Relaxed point defects in BaCaTe2 (R-3m)

Each is one defect in a periodic cell, named by the atoms that it adds and removes. Nearby atoms may have rearranged, and its site needn't be the most stable one. Unless it was free, the lattice is the bulk crystal's, which may come from another functional.

One Te vacancy (Ba12Ca12Te23, charge +2), relaxed in r2SCAN+rVV10:
47
Lattice="-9.4355 2.7238 -7.7379 -2.3589 -9.5333 -7.7379 -11.7944 1.3619 7.7379" pbc="T T T"
Ca -11.793 -3.831 -11.763
Te -7.147 -6.827 -9.857
Te -14.106 -2.761 -9.869
Te -9.489 -2.772 -9.856
Ba -18.893 -5.429 -7.766
Ba -11.779 -1.347 -7.729
Ba -14.265 -5.375 -7.614
Ba -9.33 -5.384 -7.603
Te -14.24 -0.05 -5.662
Te -9.433 -8.171 -5.621
Te -16.569 -4.073 -5.578
Te -11.794 -4.087 -5.621
Te -7.026 -4.052 -5.568
Te -4.66 -8.195 -5.516
Te -21.286 -4.117 -5.516
Te -9.428 0.066 -5.519
Ca -12.007 1.241 -4.031
Ca -6.858 1.239 -4.025
Ca -16.504 -6.817 -3.859
Ca -11.805 -6.815 -3.878
Ca -7.056 -6.798 -3.865
Ca -14.173 -2.728 -3.856
Ca -9.421 -2.707 -3.865
Ca -4.679 -2.702 -3.854
Ca -16.526 1.347 -3.853
Ca -18.906 -2.74 -3.827
Te -9.455 -5.457 -2.177
Te -11.742 -1.324 -2.164
Te -14.095 2.753 -2.165
Te -14.162 -5.446 -2.146
Te -16.525 -1.369 -2.132
Te -2.344 -1.353 -2.137
Te -7.088 -1.298 -2.134
Te -18.872 2.719 -2.145
Ba -7.121 -4.109 -0.062
Ba -14.11 0.025 -0.088
Ba -14.149 -8.166 -0.006
Ba -16.511 -4.096 -0.017
Ba -11.791 -4.114 -0.03
Ba -18.883 0.007 -0.018
Ba -4.697 0.005 0.006
Ba -9.431 -0.13 0.124
Te -14.137 -2.635 2.064
Te -16.427 1.331 2.066
Te -11.77 1.377 2.09
Te -9.452 -2.777 2.159
Ca -11.796 -1.349 3.877

One Te vacancy (Ba12Ca12Te23, charge +1, atomic moments summing to 0.2 μB), relaxed in r2SCAN+rVV10:
47
Lattice="-9.4355 2.7238 -7.7379 -2.3589 -9.5333 -7.7379 -11.7944 1.3619 7.7379" pbc="T T T"
Ca -11.79 -3.95 -11.673
Te -7.104 -6.819 -9.868
Te -14.133 -2.732 -9.876
Te -9.458 -2.74 -9.871
Ba -18.877 -5.44 -7.752
Ba -9.45 -5.456 -7.719
Ba -4.721 -5.453 -7.741
Ba -14.139 -5.449 -7.721
Ba -7.086 -1.36 -7.745
Ba -11.787 -1.348 -7.728
Te -9.428 -8.173 -5.604
Te -21.263 -4.103 -5.551
Te -16.511 -4.091 -5.617
Te -11.792 -4.08 -5.603
Te -7.078 -4.084 -5.608
Te -14.187 -0.017 -5.623
Te -4.678 -8.185 -5.544
Te -9.43 0.043 -5.547
Ca -16.507 -6.814 -3.868
Ca -11.797 -6.81 -3.874
Ca -7.069 -6.801 -3.869
Ca -18.878 -2.728 -3.861
Ca -14.163 -2.728 -3.869
Ca -9.428 -2.717 -3.869
Ca -4.705 -2.714 -3.872
Ca -11.907 1.3 -3.94
Ca -6.958 1.298 -3.938
Ca -16.522 1.355 -3.865
Te -9.443 -5.449 -2.151
Te -14.162 -5.445 -2.141
Te -16.52 -1.368 -2.137
Te -2.354 -1.359 -2.137
Te -11.772 -1.342 -2.147
Te -7.079 -1.333 -2.138
Te -18.873 2.721 -2.144
Te -14.125 2.738 -2.149
Ba -11.794 -4.094 -0.015
Ba -7.093 -4.091 -0.023
Ba -14.139 0.01 -0.04
Ba -9.432 0.012 0.02
Ba -4.702 0.001 0.008
Ba -0.002 -0.001 -0.003
Te -14.147 -2.691 2.106
Te -9.441 -2.722 2.125
Te -16.48 1.352 2.105
Te -11.788 1.366 2.126
Ca -11.796 -1.352 3.868

One Ba vacancy (Ba11Ca12Te24, charge -2), relaxed in r2SCAN+rVV10:
47
Lattice="-9.4355 2.7238 -7.7379 -2.3589 -9.5333 -7.7379 -11.7944 1.3619 7.7379" pbc="T T T"
Ca -11.79 -4.123 -11.645
Te -7.064 -6.817 -9.873
Te -9.442 -2.714 -9.87
Te -11.789 -6.808 -9.843
Te -14.126 -2.704 -9.85
Ba -18.996 -5.445 -7.746
Ba -14.16 -5.429 -7.742
Ba -9.408 -5.436 -7.742
Ba -11.724 -1.248 -7.738
Te -9.408 -8.168 -5.64
Te -16.534 -4.093 -5.637
Te -11.774 -4.067 -5.641
Te -7.039 -4.066 -5.634
Te -14.155 -0.003 -5.589
Te -4.722 -8.166 -5.546
Te -21.217 -4.082 -5.548
Te -9.428 -0.006 -5.543
Ca -11.819 -6.826 -3.856
Ca -7.038 -6.812 -3.889
Ca -14.158 -2.755 -3.863
Ca -18.89 -2.736 -3.883
Ca -9.418 -2.689 -3.887
Ca -4.687 -2.711 -3.867
Ca -16.539 1.368 -3.862
Ca -11.758 1.38 -3.891
Ca -7.101 1.382 -3.903
Ca -16.473 -6.829 -3.843
Te -14.146 -5.438 -2.204
Te -9.424 -5.442 -2.162
Te -2.364 -1.366 -2.198
Te -18.854 2.718 -2.205
Te -16.536 -1.379 -2.12
Te -11.801 -1.378 -2.109
Te -7.042 -1.354 -2.11
Te -14.171 2.725 -2.109
Ba -16.446 -4.187 -0.007
Ba -11.854 -4.199 -0.009
Ba -7.071 -4.085 -0.005
Ba -14.168 -0.009 -0.007
Ba -9.418 -0.018 -0.004
Ba -4.583 0.001 -0.002
Ba -18.925 0.102 -0.006
Te -14.14 -2.733 2.121
Te -9.453 -2.745 2.101
Te -16.512 1.373 2.125
Te -11.788 1.363 2.095
Ca -11.79 -1.324 3.894

One Ca vacancy (Ba12Ca11Te24, charge -2), relaxed in r2SCAN+rVV10:
47
Lattice="-9.4355 2.7238 -7.7379 -2.3589 -9.5333 -7.7379 -11.7944 1.3619 7.7379" pbc="T T T"
Ca -11.79 -4.098 -11.61
Te -11.789 -6.811 -9.86
Te -7.111 -6.803 -9.878
Te -9.446 -2.765 -9.878
Te -14.133 -2.738 -9.876
Ba -18.905 -5.435 -7.834
Ba -4.748 -5.449 -7.734
Ba -7.09 -1.394 -7.735
Ba -16.475 -1.345 -7.733
Ba -11.778 -1.339 -7.748
Ba -14.116 -5.469 -7.648
Ba -9.482 -5.48 -7.636
Te -9.337 -8.227 -5.632
Te -4.678 -8.185 -5.607
Te -21.234 -4.093 -5.624
Te -16.539 -4.083 -5.626
Te -7.08 -4.094 -5.569
Te -11.792 -3.984 -5.63
Te -14.125 0.01 -5.576
Te -9.423 0.033 -5.607
Ca -16.479 -6.798 -3.892
Ca -7.106 -6.831 -3.855
Ca -14.133 -2.763 -3.873
Ca -18.891 -2.739 -3.882
Ca -9.464 -2.749 -3.855
Ca -4.715 -2.728 -3.874
Ca -16.53 1.393 -3.873
Ca -11.772 1.369 -3.866
Ca -7.079 1.366 -3.873
Te -16.539 -1.381 -2.171
Te -2.352 -1.363 -2.176
Te -14.247 -5.401 -2.116
Te -9.347 -5.402 -2.103
Te -11.782 -1.338 -2.122
Te -7.078 -1.344 -2.137
Te -18.871 2.615 -2.115
Te -14.121 2.713 -2.12
Ba -14.103 -8.147 -0.11
Ba -11.797 -4.132 -0.099
Ba -14.188 -0.026 -0.012
Ba -4.685 -0.006 -0.012
Ba -9.429 0.037 0.09
Te -14.147 -2.753 2.129
Te -9.446 -2.755 2.113
Te -11.877 1.309 2.095
Te -16.529 1.369 2.131
Ca -11.763 -1.345 3.848

One Ca vacancy (Ba12Ca11Te24, charge -1, atomic moments summing to 0.6 μB), relaxed in r2SCAN+rVV10:
47
Lattice="-9.4355 2.7238 -7.7379 -2.3589 -9.5333 -7.7379 -11.7944 1.3619 7.7379" pbc="T T T"
Ca -11.789 -4.1 -11.609
Te -11.787 -6.812 -9.858
Te -7.105 -6.801 -9.873
Te -9.441 -2.762 -9.874
Te -14.132 -2.737 -9.873
Ba -18.892 -5.434 -7.821
Ba -11.774 -1.337 -7.759
Ba -14.128 -5.469 -7.662
Ba -4.75 -5.452 -7.72
Ba -7.094 -1.396 -7.724
Ba -16.477 -1.345 -7.734
Ba -9.476 -5.475 -7.65
Te -9.347 -8.226 -5.605
Te -4.686 -8.188 -5.611
Te -21.235 -4.093 -5.626
Te -16.533 -4.077 -5.624
Te -7.077 -4.094 -5.571
Te -11.793 -3.993 -5.612
Te -14.125 0.013 -5.586
Te -9.428 0.029 -5.61
Ca -16.5 -6.795 -3.906
Ca -18.891 -2.741 -3.887
Ca -14.141 -2.743 -3.876
Ca -4.715 -2.728 -3.873
Ca -16.521 1.373 -3.867
Ca -11.772 1.37 -3.86
Ca -7.079 1.367 -3.874
Ca -7.085 -6.833 -3.841
Ca -9.457 -2.732 -3.845
Te -16.538 -1.384 -2.16
Te -2.354 -1.363 -2.175
Te -14.239 -5.401 -2.139
Te -9.352 -5.408 -2.124
Te -11.788 -1.339 -2.125
Te -7.079 -1.343 -2.135
Te -18.871 2.622 -2.133
Te -14.126 2.709 -2.121
Ba -14.11 -8.153 -0.096
Ba -11.787 -4.121 -0.087
Ba -14.185 -0.025 -0.012
Ba -4.682 -0.005 -0.026
Ba -9.439 0.027 0.079
Te -14.148 -2.753 2.126
Te -9.438 -2.754 2.117
Te -11.873 1.314 2.114
Te -16.531 1.368 2.127
Ca -11.771 -1.363 3.836

One interstitial Te atom (Ba12Ca12Te25, charge -2), relaxed in r2SCAN+rVV10:
49
Lattice="-9.4355 2.7238 -7.7379 -2.3589 -9.5333 -7.7379 -11.7944 1.3619 7.7379" pbc="T T T"
Ca -11.737 -4.139 -11.61
Te -11.873 -6.854 -9.89
Te -14.149 -2.792 -9.856
Te -7.102 -6.762 -9.837
Te -9.403 -2.772 -9.829
Ba -9.531 -5.504 -7.785
Ba -18.865 -5.379 -7.802
Ba -11.757 -1.379 -7.763
Ba -14.193 -5.479 -7.736
Ba -4.697 -5.52 -7.737
Ba -7.119 -1.315 -7.732
Te -16.487 -4.043 -5.654
Te -14.119 0.019 -5.687
Te -9.475 -8.241 -5.638
Te -4.715 -8.205 -5.589
Te -21.238 -4.092 -5.635
Te -11.875 -4.087 -5.636
Te -9.465 0.021 -5.593
Te -7.527 -4.343 -5.536
Ca -7.128 -6.858 -3.902
Ca -11.767 -6.797 -3.893
Ca -16.506 -6.716 -3.86
Ca -18.875 -2.725 -3.904
Ca -14.18 -2.699 -3.917
Ca -9.509 -2.742 -3.903
Ca -16.505 1.328 -3.917
Ca -11.824 1.345 -3.906
Ca -7.097 1.434 -3.873
Ca -4.736 -2.733 -3.554
Te -16.514 -1.362 -2.373
Te -14.113 -5.439 -2.171
Te -11.802 -1.367 -2.18
Te -14.165 2.722 -2.181
Te -18.844 2.752 -2.164
Te -9.426 -5.439 -2.148
Te -7.137 -1.325 -2.115
Te -2.308 -1.33 -2.116
Ba -11.737 -4.114 -0.065
Ba -14.119 -8.151 -0.002
Ba -7.075 -4.084 -0.024
Ba -9.484 -0.019 0.003
Ba -4.715 0.04 -0.025
Ba -14.062 0.054 -0.021
Te -16.463 -1.344 1.359
Te -9.387 -2.724 2.085
Te -13.683 -2.984 2.243
Te -11.77 1.376 2.176
Te -16.508 1.9 2.233
Ca -11.708 -1.4 3.883

One interstitial Ba atom (Ba13Ca12Te24, charge +2), loosely relaxed in r2SCAN+rVV10:
49
Lattice="-9.4355 2.7238 -7.7379 -2.3589 -9.5333 -7.7379 -11.7944 1.3619 7.7379" pbc="T T T"
Ca -11.429 -4.281 -11.442
Te -7.157 -6.827 -9.969
Te -11.817 -6.862 -9.847
Te -9.367 -2.677 -9.848
Te -14.151 -2.706 -9.638
Ba -9.464 -5.445 -7.772
Ba -14.155 -5.487 -7.683
Ba -18.826 -5.384 -7.747
Ba -11.729 -1.293 -7.702
Te -4.691 -8.445 -5.664
Te -9.488 -8.171 -5.669
Te -7.304 -3.885 -5.671
Te -21.177 -4.088 -5.634
Te -16.501 -4.051 -5.596
Te -11.788 -4.059 -5.645
Te -14.15 0.038 -5.643
Te -9.409 0.039 -5.616
Ba -4.732 -5.443 -4.987
Ca -14.116 -2.67 -3.971
Ca -16.489 -6.788 -3.927
Ca -11.791 -6.778 -3.933
Ca -18.869 -2.673 -3.929
Ca -9.545 -2.638 -3.857
Ca -11.798 1.26 -3.85
Ca -16.504 1.399 -3.935
Ca -7.131 1.358 -3.897
Ca -7.458 -6.996 -3.725
Ca -4.718 -2.27 -3.725
Te -14.083 -5.442 -2.229
Te -16.502 -1.25 -2.235
Te -18.788 2.798 -2.168
Te -9.485 -5.381 -2.137
Te -11.854 -1.372 -2.12
Te -7.153 -1.319 -2.118
Te -2.309 -1.283 -2.113
Te -14.149 2.702 -2.135
Ba -16.519 -4.047 -0.591
Ba -14.065 -8.15 -0.058
Ba -18.832 0.113 -0.059
Ba -11.791 -4.085 -0.016
Ba -7.127 -4.03 0.048
Ba -9.509 -0.019 0.012
Ba -4.758 0.013 -0.041
Ba -14.173 0.052 -0.024
Te -9.456 -2.698 2.143
Te -13.921 -2.553 2.135
Te -11.804 1.367 2.144
Te -16.51 1.46 2.099
Ca -11.682 -1.271 3.927

One interstitial Ba atom (Ba13Ca12Te24, charge +1, atomic moments summing to 0.3 μB), loosely relaxed in r2SCAN+rVV10:
49
Lattice="-9.4355 2.7238 -7.7379 -2.3589 -9.5333 -7.7379 -11.7944 1.3619 7.7379" pbc="T T T"
Ca -11.442 -4.266 -11.463
Te -7.156 -6.821 -9.982
Te -11.809 -6.848 -9.844
Te -9.362 -2.681 -9.842
Te -14.174 -2.711 -9.642
Ba -9.438 -5.452 -7.755
Ba -18.815 -5.38 -7.75
Ba -14.161 -5.489 -7.692
Ba -11.74 -1.302 -7.712
Te -4.656 -8.453 -5.66
Te -9.493 -8.174 -5.661
Te -21.181 -4.092 -5.642
Te -11.797 -4.061 -5.65
Te -16.492 -4.048 -5.594
Te -7.341 -3.857 -5.64
Te -14.141 0.044 -5.642
Te -9.415 0.034 -5.622
Ba -4.753 -5.428 -5.01
Ca -14.117 -2.674 -3.957
Ca -16.487 -6.78 -3.918
Ca -11.792 -6.778 -3.933
Ca -18.874 -2.676 -3.938
Ca -16.507 1.396 -3.938
Ca -7.132 1.359 -3.901
Ca -9.557 -2.63 -3.849
Ca -11.789 1.261 -3.846
Ca -7.436 -6.988 -3.738
Ca -4.733 -2.28 -3.741
Te -16.514 -1.257 -2.251
Te -14.079 -5.449 -2.227
Te -18.783 2.796 -2.163
Te -9.479 -5.382 -2.142
Te -11.855 -1.368 -2.115
Te -7.148 -1.308 -2.107
Te -2.317 -1.289 -2.12
Te -14.153 2.689 -2.144
Ba -16.52 -4.043 -0.562
Ba -14.069 -8.163 -0.06
Ba -11.788 -4.09 -0.024
Ba -7.123 -4.026 0.05
Ba -14.189 0.025 -0.014
Ba -9.509 -0.012 0.01
Ba -4.745 0.041 -0.027
Ba -18.814 0.104 -0.043
Te -9.458 -2.696 2.138
Te -13.894 -2.583 2.133
Te -11.814 1.366 2.139
Te -16.504 1.473 2.105
Ca -11.681 -1.274 3.927

One interstitial Ca atom (Ba12Ca13Te24, charge +2), relaxed in r2SCAN+rVV10:
49
Lattice="-9.4355 2.7238 -7.7379 -2.3589 -9.5333 -7.7379 -11.7944 1.3619 7.7379" pbc="T T T"
Ca -11.794 -4.157 -11.592
Te -11.834 -6.832 -9.871
Te -14.146 -2.783 -9.863
Te -7.134 -6.79 -9.843
Te -9.447 -2.785 -9.842
Ba -18.834 -5.396 -7.758
Ba -14.171 -5.454 -7.748
Ba -9.5 -5.486 -7.723
Ba -23.555 -5.427 -7.713
Ba -4.742 -5.434 -7.747
Ba -11.788 -1.407 -7.694
Ba -7.081 -1.389 -7.748
Te -9.474 -8.176 -5.595
Te -4.707 -8.146 -5.63
Te -21.223 -4.083 -5.614
Te -11.818 -4.113 -5.598
Te -7.13 -4.116 -5.645
Te -16.504 -4.029 -5.627
Te -14.137 0.01 -5.604
Te -9.408 -0.004 -5.631
Ca -7.087 -6.804 -3.909
Ca -18.914 -2.751 -3.889
Ca -14.135 -2.725 -3.915
Ca -9.439 -2.736 -3.911
Ca -16.505 1.38 -3.916
Ca -11.756 1.384 -3.945
Ca -7.138 1.397 -3.853
Ca -11.732 -6.769 -3.821
Ca -16.514 -6.426 -3.721
Ca -5.049 -2.914 -3.735
Te -16.575 -1.395 -2.215
Te -11.739 -1.386 -2.214
Te -14.146 2.784 -2.213
Te -14.111 -5.397 -2.094
Te -9.395 -5.425 -2.141
Te -7.125 -1.329 -2.124
Te -18.81 2.738 -2.095
Te -2.372 -1.367 -2.026
Ba -14.153 0.001 -0.463
Ba -11.73 -4.08 -0.022
Ba -7.048 -4.07 -0.01
Ba -9.451 -0.013 -0.008
Ba -4.755 0.028 0.046
Te -14.132 -2.786 2.121
Te -9.38 -2.749 2.112
Te -16.554 1.401 2.122
Te -11.737 1.394 2.162
Ca -14.151 -0.004 2.852
Ca -11.46 -1.561 4.016

Te in place of one Ba atom (Ba11Ca12Te25, charge +2), relaxed in r2SCAN+rVV10:
48
Lattice="-9.4355 2.7238 -7.7379 -2.3589 -9.5333 -7.7379 -11.7944 1.3619 7.7379" pbc="T T T"
Ca -11.798 -4.095 -11.621
Te -11.815 -6.822 -9.901
Te -7.101 -6.774 -9.921
Te -9.418 -2.764 -9.921
Te -14.17 -2.745 -9.92
Ba -9.477 -5.471 -7.755
Ba -11.778 -1.4 -7.783
Ba -18.845 -5.483 -7.698
Ba -14.153 -5.456 -7.739
Ba -4.737 -5.417 -7.739
Ba -7.063 -1.391 -7.74
Te -4.479 -8.304 -5.84
Te -21.477 -4.228 -5.822
Te -9.429 0.269 -5.842
Te -14.119 0.022 -5.661
Te -9.444 -8.192 -5.563
Te -16.487 -4.082 -5.554
Te -11.817 -4.082 -5.562
Te -7.128 -4.116 -5.605
Ca -16.506 -6.812 -3.857
Ca -4.801 -2.774 -3.911
Ca -14.133 -2.622 -3.926
Ca -16.421 1.33 -3.922
Ca -11.778 1.364 -3.897
Ca -7.086 1.362 -3.886
Ca -11.809 -6.818 -3.844
Ca -7.171 -6.78 -3.817
Ca -9.456 -2.822 -3.816
Ca -18.792 -2.676 -3.832
Te -11.774 -1.37 -2.177
Te -7.102 -1.368 -2.184
Te -14.144 2.74 -2.18
Te -9.472 -5.471 -2.082
Te -16.462 -1.333 -2.137
Te -14.162 -5.725 -1.895
Te -2.114 -1.219 -1.918
Te -19.107 2.852 -1.902
Ba -7.079 -4.087 -0.002
Ba -11.807 -4.049 0.043
Ba -14.112 0.021 0.014
Ba -9.439 0.003 -0.002
Ba -4.746 0.032 -0.046
Te -0.002 -0.003 -0.003
Te -14.172 -2.687 2.18
Te -9.42 -2.705 2.179
Te -16.489 1.324 2.179
Te -11.777 1.372 2.16
Ca -11.79 -1.354 3.882

Te in place of one Ba atom (Ba11Ca12Te25, charge -2), relaxed in r2SCAN+rVV10:
48
Lattice="-9.4355 2.7238 -7.7379 -2.3589 -9.5333 -7.7379 -11.7944 1.3619 7.7379" pbc="T T T"
Ca -11.765 -4.102 -11.63
Te -14.19 -2.69 -9.884
Te -9.442 -2.726 -9.875
Te -11.779 -6.759 -9.815
Te -6.993 -6.801 -9.821
Ba -9.386 -5.45 -7.732
Ba -18.985 -5.441 -7.739
Ba -14.158 -5.418 -7.747
Ba -11.831 -1.443 -7.738
Ba -7.292 -1.1 -7.737
Te -10.201 1.33 -7.684
Te -9.342 -8.193 -5.685
Te -7.101 -4.006 -5.651
Te -11.765 -4.107 -5.576
Te -16.519 -4.043 -5.647
Te -14.138 -0.035 -5.562
Te -21.195 -4.079 -5.538
Te -4.752 -8.032 -5.449
Te -9.331 -0.009 -5.189
Ca -11.803 -6.828 -3.865
Ca -7.103 -6.782 -3.877
Ca -16.453 -6.712 -3.913
Ca -18.879 -2.712 -3.858
Ca -4.784 -2.738 -3.926
Ca -16.487 1.358 -3.89
Ca -11.793 1.447 -3.875
Ca -9.434 -2.786 -3.795
Ca -14.177 -2.736 -3.806
Ca -6.964 1.467 -3.793
Te -2.406 -1.314 -2.482
Te -18.747 2.749 -2.297
Te -14.154 -5.436 -2.178
Te -9.436 -5.45 -2.115
Te -11.805 -1.366 -2.083
Te -16.584 -1.322 -2.07
Te -6.986 -1.326 -2.08
Te -14.167 2.742 -2.094
Ba -11.864 -4.188 0.014
Ba -16.442 -4.114 0.031
Ba -7.078 -4.043 0.001
Ba -4.372 -0.065 0.021
Ba -14.18 0.008 0.016
Ba -9.389 0.003 -0.015
Te -14.126 -2.713 2.149
Te -9.448 -2.731 2.098
Te -16.532 1.394 2.116
Te -11.759 1.388 2.074
Ca -11.726 -1.325 3.893

Te in place of one Ba atom (Ba11Ca12Te25, charge -4), relaxed in r2SCAN+rVV10:
48
Lattice="-9.4355 2.7238 -7.7379 -2.3589 -9.5333 -7.7379 -11.7944 1.3619 7.7379" pbc="T T T"
Ca -11.807 -4.439 -12.043
Te -11.787 -6.872 -9.865
Te -9.408 -2.735 -9.892
Te -6.983 -6.862 -9.824
Te -14.163 -2.711 -9.845
Ba -9.377 -5.465 -7.807
Ba -14.161 -5.443 -7.793
Ba -11.713 -1.272 -7.811
Ba -7.123 -1.308 -7.753
Ba -4.511 -5.787 -7.699
Ba -19.104 -5.453 -7.733
Te -9.471 -8.189 -5.669
Te -16.525 -4.084 -5.731
Te -11.726 -4.063 -5.747
Te -14.156 0.031 -5.662
Te -7.061 -4.103 -5.631
Te -9.432 -0.041 -5.554
Te -5.213 -8.19 -5.161
Te -20.766 -4.098 -5.213
Ca -14.137 -2.618 -4.009
Ca -16.46 -6.825 -3.885
Ca -11.85 -6.84 -3.903
Ca -4.704 -2.762 -3.873
Ca -9.439 -2.713 -3.911
Ca -11.799 1.317 -3.851
Ca -7.067 1.335 -3.886
Ca -16.541 1.353 -3.871
Ca -18.657 -2.658 -3.757
Ca -7.296 -6.715 -3.739
Te -14.146 -5.229 -2.633
Te -2.364 -1.401 -2.26
Te -18.872 2.666 -2.245
Te -9.561 -5.407 -2.102
Te -16.427 -1.374 -2.06
Te -11.811 -1.435 -2.107
Te -7.029 -1.363 -2.106
Te -14.274 2.67 -1.996
Ba -12.047 -4.438 0.05
Ba -7.101 -4.095 -0.025
Ba -14.14 -0.066 0.041
Ba -9.435 -0.08 -0.023
Ba -4.472 0.008 -0.001
Te -14.192 -6.991 0.483
Te -9.459 -2.775 2.09
Te -16.519 1.335 2.122
Te -11.776 1.324 2.052
Te -14.159 -2.737 2.179
Ca -11.79 -1.381 3.875

Te in place of one Ba atom (Ba11Ca12Te25, charge +1, atomic moments summing to 0.6 μB), relaxed in r2SCAN+rVV10:
48
Lattice="-9.4355 2.7238 -7.7379 -2.3589 -9.5333 -7.7379 -11.7944 1.3619 7.7379" pbc="T T T"
Ca -11.743 -4.091 -11.613
Te -11.808 -6.819 -9.883
Te -7.073 -6.794 -9.866
Te -14.167 -2.763 -9.919
Te -9.422 -2.726 -9.864
Ba -11.782 -1.337 -7.793
Ba -14.153 -5.453 -7.74
Ba -9.466 -5.465 -7.746
Ba -18.9 -5.449 -7.684
Ba -4.725 -5.435 -7.74
Ba -7.069 -1.378 -7.739
Te -4.443 -8.3 -5.818
Te -9.409 0.3 -5.817
Te -9.43 -8.194 -5.574
Te -16.474 -4.094 -5.558
Te -11.81 -4.069 -5.574
Te -7.115 -4.109 -5.603
Te -14.129 0.016 -5.632
Te -21.186 -4.062 -5.55
Ca -16.536 -6.855 -3.864
Ca -11.816 -6.822 -3.855
Ca -14.14 -2.652 -3.912
Ca -4.753 -2.748 -3.892
Ca -16.447 1.336 -3.909
Ca -11.774 1.372 -3.886
Ca -7.054 1.405 -3.877
Ca -7.144 -6.786 -3.832
Ca -9.45 -2.797 -3.83
Ca -18.837 -2.702 -3.849
Te -11.78 -1.381 -2.166
Te -7.115 -1.356 -2.182
Te -2.403 -1.388 -2.19
Te -14.163 2.743 -2.167
Te -9.461 -5.465 -2.109
Te -16.476 -1.342 -2.139
Te -14.18 -5.752 -1.924
Te -19.145 2.847 -1.925
Ba -4.691 0 -0.056
Ba -7.077 -4.087 -0.002
Ba -14.125 0.015 0.005
Ba -9.438 0.003 -0.002
Ba -11.809 -4.113 0.053
Te -14.168 -2.724 2.123
Te -16.517 1.344 2.126
Te -11.783 1.368 2.141
Te -9.423 -2.687 2.178
Ca -11.847 -1.36 3.872
Te -11.794 1.36 7.735

Te in place of one Ba atom (Ba11Ca12Te25, charge -1, atomic moments summing to 0.6 μB), loosely relaxed in r2SCAN+rVV10:
48
Lattice="-9.4355 2.7238 -7.7379 -2.3589 -9.5333 -7.7379 -11.7944 1.3619 7.7379" pbc="T T T"
Ca -11.73 -4.086 -11.607
Te -11.775 -6.794 -9.853
Te -14.145 -2.699 -9.871
Te -7 -6.811 -9.828
Te -9.423 -2.674 -9.838
Ba -14.145 -5.43 -7.753
Ba -18.985 -5.457 -7.722
Ba -9.407 -5.448 -7.748
Ba -11.798 -1.351 -7.71
Te -10.449 1.744 -7.608
Te -16.517 -4.052 -5.656
Te -9.38 -8.175 -5.65
Te -11.765 -4.088 -5.608
Te -7.092 -4.063 -5.637
Te -14.168 -0.025 -5.56
Te -4.721 -8.078 -5.459
Te -21.199 -4.075 -5.533
Te -9.344 -0.014 -5.381
Ca -7.114 -6.798 -3.851
Ca -16.426 -6.686 -3.911
Ca -4.798 -2.775 -3.917
Ca -18.87 -2.718 -3.865
Ca -16.52 1.369 -3.863
Ca -11.811 1.394 -3.854
Ca -11.813 -6.839 -3.849
Ca -14.156 -2.752 -3.835
Ca -9.45 -2.796 -3.814
Ca -6.982 1.453 -3.829
Te -2.348 -1.316 -2.423
Te -14.136 -5.441 -2.175
Te -18.82 2.723 -2.207
Te -9.441 -5.463 -2.119
Te -16.531 -1.359 -2.091
Te -11.787 -1.373 -2.104
Te -7.029 -1.338 -2.132
Te -14.17 2.737 -2.098
Ba -11.857 -4.186 0.018
Ba -16.421 -4.138 0.017
Ba -7.07 -4.064 -0.012
Ba -14.144 0.005 0.01
Ba -9.397 -0.001 -0.015
Ba -4.547 -0.036 0.038
Ba -18.905 0.134 -0.003
Te -9.426 -2.742 2.089
Te -11.753 1.384 2.08
Te -14.125 -2.699 2.168
Te -16.474 1.367 2.167
Ca -11.674 -1.342 3.838

Te in place of one Ca atom (Ba12Ca11Te25, charge +2), loosely relaxed in r2SCAN+rVV10:
48
Lattice="-9.4355 2.7238 -7.7379 -2.3589 -9.5333 -7.7379 -11.7944 1.3619 7.7379" pbc="T T T"
Ca -11.801 -4.101 -11.604
Te -11.799 -6.826 -9.881
Te -7.061 -6.819 -9.867
Te -14.178 -2.731 -9.874
Te -9.432 -2.721 -9.863
Ba -14.176 -5.453 -7.79
Ba -9.427 -5.453 -7.788
Ba -11.803 -1.393 -7.751
Ba -18.855 -5.465 -7.683
Ba -4.706 -5.464 -7.725
Ba -16.539 -1.389 -7.735
Ba -7.078 -1.362 -7.724
Ba -9.455 2.703 -7.686
Te -4.743 -8.184 -5.611
Te -21.235 -4.1 -5.593
Te -16.497 -4.095 -5.593
Te -7.083 -4.104 -5.624
Te -14.166 -0.017 -5.628
Te -9.448 -0.031 -5.609
Te -9.543 -8.136 -5.521
Te -11.805 -4.215 -5.52
Ca -16.554 -6.821 -3.864
Te -11.796 -6.825 -3.867
Ca -7.043 -6.825 -3.875
Ca -18.871 -2.732 -3.87
Ca -14.181 -2.693 -3.869
Ca -9.423 -2.705 -3.874
Ca -4.723 -2.738 -3.868
Ca -16.491 1.306 -3.869
Ca -11.805 1.347 -3.868
Ca -7.08 1.347 -3.868
Te -14.054 -5.513 -2.219
Te -9.542 -5.523 -2.221
Te -18.87 2.827 -2.218
Te -16.508 -1.369 -2.11
Te -11.809 -1.389 -2.144
Te -7.086 -1.396 -2.138
Te -2.36 -1.372 -2.116
Te -14.176 2.711 -2.144
Ba -9.445 -0.035 -0.053
Ba -14.136 -0.001 -0.003
Ba -4.739 -0.008 -0.016
Ba -11.792 -4.081 0.052
Te -14.154 -2.72 2.137
Te -9.43 -2.721 2.145
Te -16.498 1.341 2.137
Te -11.695 1.407 2.22
Ca -11.818 -1.41 3.875
